Relaxed structures from a DFT study of CHCHCHCHCCH adsorbed on Al-terminated θ-CuAl2(001)

They can include metastable forms and reference structures, such as a clean host or a free molecule. Learned potentials proposed many of the starting structures, and made any amorphous part.

A slab (Al64C6Cu24H5), relaxed in rev-vdW-DF2 with the first 48 atoms held:
99
Lattice="12.0884 0 0 0 12.0884 0 0 0 25" pbc="T T F"
Al 3.979 0.957 6
Al 10.023 0.957 6
Al 0.957 2.065 6
Al 7.001 2.065 6
Al 5.088 3.979 6
Al 11.132 3.979 6
Al 2.065 5.088 6
Al 8.11 5.088 6
Al 3.979 7.001 6
Al 10.023 7.001 6
Al 0.957 8.11 6
Al 7.001 8.11 6
Al 5.088 10.023 6
Al 11.132 10.023 6
Al 2.065 11.132 6
Al 8.11 11.132 6
Cu 0 0 7.218
Cu 6.044 0 7.218
Cu 3.022 3.022 7.218
Cu 9.066 3.022 7.218
Cu 0 6.044 7.218
Cu 6.044 6.044 7.218
Cu 3.022 9.066 7.218
Cu 9.066 9.066 7.218
Al 2.065 0.957 8.435
Al 8.11 0.957 8.435
Al 5.088 2.065 8.435
Al 11.132 2.065 8.435
Al 0.957 3.979 8.435
Al 7.001 3.979 8.435
Al 3.979 5.088 8.435
Al 10.023 5.088 8.435
Al 2.065 7.001 8.435
Al 8.11 7.001 8.435
Al 5.088 8.11 8.435
Al 11.132 8.11 8.435
Al 0.957 10.023 8.435
Al 7.001 10.023 8.435
Al 3.979 11.132 8.435
Al 10.023 11.132 8.435
Cu 0 0 9.653
Cu 6.044 0 9.653
Cu 3.022 3.022 9.653
Cu 9.066 3.022 9.653
Cu 0 6.044 9.653
Cu 6.044 6.044 9.653
Cu 3.022 9.066 9.653
Cu 9.066 9.066 9.653
Al 3.975 0.952 10.824
Al 10.048 0.983 10.805
Al 0.929 2.091 10.846
Al 6.978 2.121 10.813
Al 5.064 4.006 10.817
Al 8.131 5.11 10.803
Al 3.96 6.945 10.821
Al 10.029 6.981 10.802
Al 0.93 8.103 10.797
Al 7.026 8.114 10.849
Al 5.114 10.013 10.801
Al 11.148 10.004 10.815
Al 2.085 11.128 10.824
Al 8.15 11.166 10.804
Al 11.128 3.979 10.922
Al 2.034 5.025 10.907
Cu 6.066 0.04 12.115
Cu 3.008 3.013 12.145
Cu 9.073 3.067 12.12
Cu 12.083 5.992 12.11
Cu 6.06 6.086 12.127
Cu 3.028 9.034 12.12
Cu 9.083 9.067 12.127
Cu 0.03 12.081 12.126
Al 2.112 6.945 13.023
Al 5.192 8.229 13.042
Al 2.174 0.847 13.066
Al 8.145 0.953 13.08
Al 5.16 2.14 13.091
Al 7.032 4.034 13.139
Al 8.28 6.87 13.07
Al 0.892 9.916 13.086
Al 7.029 10.072 13.124
Al 4.024 11.101 13.13
Al 10.007 11.153 13.088
Al 11.122 8.038 13.157
Al 10.931 1.841 13.252
Al 4.21 4.927 13.288
Al 1.088 3.963 13.437
Al 10.141 5.023 13.44
C 11.797 2.999 14.552
C 3.01 5.898 14.571
C 1.754 5.266 14.818
C 10.984 4.117 15.2
H 0.302 2.445 15.312
H 3.407 6.605 15.326
H 10.051 3.794 15.697
C 0.859 5.622 15.855
C 11.64 5.148 15.956
H 1.161 6.401 16.572
H 11.009 5.65 16.701

A slab (Al64C6Cu24H5), relaxed in rev-vdW-DF2 with the first 48 atoms held:
99
Lattice="12.0884 0 0 0 12.0884 0 0 0 25" pbc="T T F"
Al 3.979 0.957 6
Al 10.023 0.957 6
Al 0.957 2.065 6
Al 7.001 2.065 6
Al 5.088 3.979 6
Al 11.132 3.979 6
Al 2.065 5.088 6
Al 8.11 5.088 6
Al 3.979 7.001 6
Al 10.023 7.001 6
Al 0.957 8.11 6
Al 7.001 8.11 6
Al 5.088 10.023 6
Al 11.132 10.023 6
Al 2.065 11.132 6
Al 8.11 11.132 6
Cu 0 0 7.218
Cu 6.044 0 7.218
Cu 3.022 3.022 7.218
Cu 9.066 3.022 7.218
Cu 0 6.044 7.218
Cu 6.044 6.044 7.218
Cu 3.022 9.066 7.218
Cu 9.066 9.066 7.218
Al 2.065 0.957 8.435
Al 8.11 0.957 8.435
Al 5.088 2.065 8.435
Al 11.132 2.065 8.435
Al 0.957 3.979 8.435
Al 7.001 3.979 8.435
Al 3.979 5.088 8.435
Al 10.023 5.088 8.435
Al 2.065 7.001 8.435
Al 8.11 7.001 8.435
Al 5.088 8.11 8.435
Al 11.132 8.11 8.435
Al 0.957 10.023 8.435
Al 7.001 10.023 8.435
Al 3.979 11.132 8.435
Al 10.023 11.132 8.435
Cu 0 0 9.653
Cu 6.044 0 9.653
Cu 3.022 3.022 9.653
Cu 9.066 3.022 9.653
Cu 0 6.044 9.653
Cu 6.044 6.044 9.653
Cu 3.022 9.066 9.653
Cu 9.066 9.066 9.653
Al 3.972 0.927 10.805
Al 10.047 0.978 10.816
Al 0.92 2.091 10.836
Al 7 2.072 10.82
Al 5.084 3.957 10.819
Al 2.024 5.069 10.832
Al 3.938 6.961 10.815
Al 0.928 8.1 10.819
Al 6.996 8.104 10.78
Al 5.101 9.995 10.81
Al 11.149 10.006 10.803
Al 2.069 11.107 10.841
Al 8.158 11.162 10.813
Al 11.109 3.997 10.905
Al 8.142 5.13 10.871
Al 10.028 7.018 10.93
Cu 2.998 2.999 12.119
Cu 9.065 3.054 12.134
Cu 6.019 6.011 12.122
Cu 12.042 6.037 12.123
Cu 3.009 9.038 12.125
Cu 9.07 9.077 12.096
Cu 0.041 12.076 12.12
Cu 6.085 12.072 12.117
Al 2.191 0.84 13.048
Al 8.199 0.905 13.093
Al 5.069 2.022 13.126
Al 6.9 3.876 13.069
Al 3.889 5.123 13.092
Al 2.01 6.988 13.148
Al 5.091 8.112 13.092
Al 0.847 9.881 13.076
Al 6.967 9.974 13.07
Al 4.032 11.088 13.134
Al 10.066 11.115 13.136
Al 11.077 1.931 13.198
Al 1.057 4.053 13.239
Al 7.89 7.174 13.195
Al 10.095 4.992 13.424
Al 11.027 8.112 13.38
C 11.947 3.121 14.552
C 9.009 6.448 14.664
C 10.259 7.03 14.897
C 10.929 4.133 15.088
H 0.401 2.527 15.315
H 8.599 5.795 15.456
H 10.071 3.643 15.592
C 11.512 5.202 15.942
C 11.182 6.526 15.892
H 11.795 7.244 16.448
H 0.296 4.929 16.555
